Relaxed structures: P-4m2 AlInAs2(001) [zincblende (100)] on Fm-3m MgO(100)

2 cells of AlInAs2(001) on 4 of MgO(100), with [110] along [011]; the film is strained by +1.1% and +1.1% in the plane and −1.2% along its normal. The learned potential PET-MAD placed the film on the substrate, for up to three pairs of terminations. DFT then relaxed up to 6 Å on each side of the interface, with the rest of the substrate held and the rest of the film rigid, and the same atoms of each slab alone.

The interface (8 Al, 16 As, 8 In, 36 Mg and 36 O atoms), relaxed in r2SCAN+rVV10:
104
Lattice="5.9181 0 0 0 5.9181 0 0 0 53.76" pbc="T T F"
Mg 2.956 0 6.769
Mg 5.915 0 6.769
O 1.477 1.479 6.753
O 4.436 1.479 6.753
Mg 2.956 2.959 6.769
Mg 5.915 2.959 6.769
O 1.477 4.438 6.753
O 4.436 4.438 6.753
O 2.956 -0.001 8.876
O 5.915 -0.001 8.876
Mg 1.477 1.479 8.858
Mg 4.436 1.479 8.858
O 2.956 2.958 8.876
O 5.915 2.958 8.876
Mg 1.477 4.438 8.858
Mg 4.436 4.438 8.858
Mg 2.957 0 10.952
Mg 5.916 0 10.952
O 1.478 1.479 10.97
O 4.437 1.479 10.97
Mg 2.957 2.959 10.952
Mg 5.916 2.959 10.952
O 1.478 4.438 10.97
O 4.437 4.438 10.97
O 0 0 13.052
O 2.959 0 13.052
Mg 1.48 1.48 13.052
Mg 4.439 1.48 13.052
O 0 2.959 13.052
O 2.959 2.959 13.052
Mg 1.48 4.439 13.052
Mg 4.439 4.439 13.052
Mg 0 0 15.145
Mg 2.959 0 15.145
O 1.48 1.48 15.145
O 4.439 1.48 15.145
Mg 0 2.959 15.145
Mg 2.959 2.959 15.145
O 1.48 4.439 15.145
O 4.439 4.439 15.145
O 0 0 17.237
O 2.959 0 17.237
Mg 1.48 1.48 17.237
Mg 4.439 1.48 17.237
O 0 2.959 17.237
O 2.959 2.959 17.237
Mg 1.48 4.439 17.237
Mg 4.439 4.439 17.237
O 1.48 1.48 19.343
O 4.439 1.48 19.337
Mg 2.961 2.961 19.34
Mg 5.917 2.961 19.334
O 1.48 4.439 19.337
O 4.439 4.439 19.328
Mg 2.961 5.917 19.334
Mg 5.917 5.917 19.34
Mg 1.48 1.48 21.427
O 2.973 2.973 21.445
O 5.904 2.974 21.435
Mg 4.439 4.439 21.416
O 2.973 5.904 21.435
O 5.904 5.904 21.445
Mg 4.438 1.48 21.452
Mg 1.48 4.439 21.452
Mg 2.92 0.039 23.497
O 1.48 1.48 23.468
O 4.438 1.48 23.529
Mg 0.039 2.92 23.498
O 1.48 4.439 23.529
Mg 0.041 0.041 23.615
Mg 2.918 2.918 23.616
O 4.439 4.439 23.761
In 4.438 4.44 26.052
As 0.248 0.251 26.618
As 2.709 2.713 26.618
Al 4.438 1.482 28.009
Al 1.479 4.441 28.009
As 5.908 2.971 29.354
As 2.968 5.912 29.354
In 1.479 1.483 30.933
In 4.438 4.442 30.933
As 0 0.003 32.514
As 2.959 2.962 32.514
Al 4.438 1.483 33.846
Al 1.479 4.442 33.846
As 2.959 0.003 35.177
As 0 2.962 35.177
In 1.479 1.483 36.759
In 4.438 4.442 36.759
As 0 0.003 38.34
As 2.959 2.962 38.34
Al 4.438 1.483 39.672
Al 1.479 4.442 39.672
As 2.959 0.003 41.003
As 0 2.962 41.003
In 1.479 1.483 42.584
In 4.438 4.442 42.584
As 0.013 0.013 44.163
As 2.951 2.949 44.161
Al 4.44 1.481 45.52
Al 1.482 4.438 45.518
As 5.652 3.231 46.93
As 3.225 5.654 46.931
In 1.47 1.475 47.113

The strained slab of P-4m2 AlInAs2(001) [zincblende (100)] alone (8 Al, 16 As and 8 In atoms), relaxed in r2SCAN+rVV10:
32
Lattice="5.9181 0 0 0 5.9181 0 0 0 34.56" pbc="T T F"
In 4.434 4.447 6.84
As 0.257 0.269 7.108
As 2.693 2.706 7.11
Al 4.434 1.488 8.526
Al 1.475 4.447 8.526
As 5.908 2.972 9.879
As 2.965 5.916 9.879
In 1.477 1.484 11.459
In 4.436 4.443 11.459
As 5.916 0.005 13.04
As 2.957 2.964 13.04
Al 4.436 1.484 14.371
Al 1.477 4.443 14.371
As 2.957 0.005 15.703
As 5.916 2.964 15.703
In 1.477 1.484 17.284
In 4.436 4.443 17.284
As 5.916 0.005 18.866
As 2.957 2.964 18.866
Al 4.436 1.484 20.197
Al 1.477 4.443 20.197
As 2.957 0.005 21.529
As 5.916 2.964 21.529
In 1.477 1.484 23.11
In 4.436 4.443 23.11
As 0.011 0.015 24.689
As 2.949 2.951 24.687
Al 4.438 1.483 26.046
Al 1.48 4.44 26.044
As 5.65 3.233 27.456
As 3.223 5.656 27.456
In 1.468 1.477 27.639
